Relaxed structures: P63/mmc SrIn2P2(0001) on P63/mmc MoTe2(0001)

3 cells of SrIn2P2(0001) on 4 of MoTe2(0001), with [01-10] along [11-20]; the film is strained by −0.3% and −0.3% in the plane and +0.3% along its normal. The learned potential PET-MAD placed the film on the substrate, for up to three pairs of terminations. DFT then relaxed up to 6 Å on each side of the interface, with the rest of the substrate held and the rest of the film rigid, and the same atoms of each slab alone.

The strained slab of P63/mmc SrIn2P2(0001) alone (18 In, 18 P and 9 Sr atoms), relaxed in r2SCAN+rVV10:
45
Lattice="7.0916 0 0 -3.5458 6.1415 0 0 0 38.4" pbc="T T F"
In 3.522 2.038 6.68
In 3.52 6.134 7.311
In -0.025 4.085 7.781
P 2.34 0.037 8.39
P 5.845 2.015 8.391
P 2.378 4.062 8.39
Sr 4.713 0.031 10.391
Sr 1.187 2.01 10.391
Sr 4.663 4.074 10.391
P 3.521 2.038 12.336
P -0.025 4.085 12.336
P 3.521 6.133 12.336
In 5.884 2.039 13.473
In 2.338 4.086 13.473
In -1.208 6.133 13.473
In 5.884 2.041 16.252
In 2.338 4.088 16.252
In -1.208 6.135 16.252
P 3.522 2.041 17.392
P -0.024 4.088 17.392
P 3.521 6.135 17.392
Sr 1.158 2.041 19.344
Sr 4.704 4.088 19.344
Sr 1.158 6.135 19.344
P 5.885 2.039 21.298
P 2.339 4.086 21.298
P -1.207 6.133 21.298
In 3.522 2.038 22.436
In -0.024 4.085 22.436
In 3.522 6.132 22.436
In 3.52 2.037 25.215
In -0.026 4.084 25.215
In 3.52 6.131 25.215
P 5.884 2.037 26.355
P 2.338 4.084 26.355
P -1.207 6.131 26.355
Sr 1.157 2.038 28.341
Sr 4.703 4.085 28.341
Sr 1.157 6.133 28.341
P 3.52 2.038 30.274
P -0.026 4.085 30.274
P 3.52 6.133 30.274
In 5.884 2.038 31.485
In 2.338 4.085 31.485
In -1.208 6.133 31.485
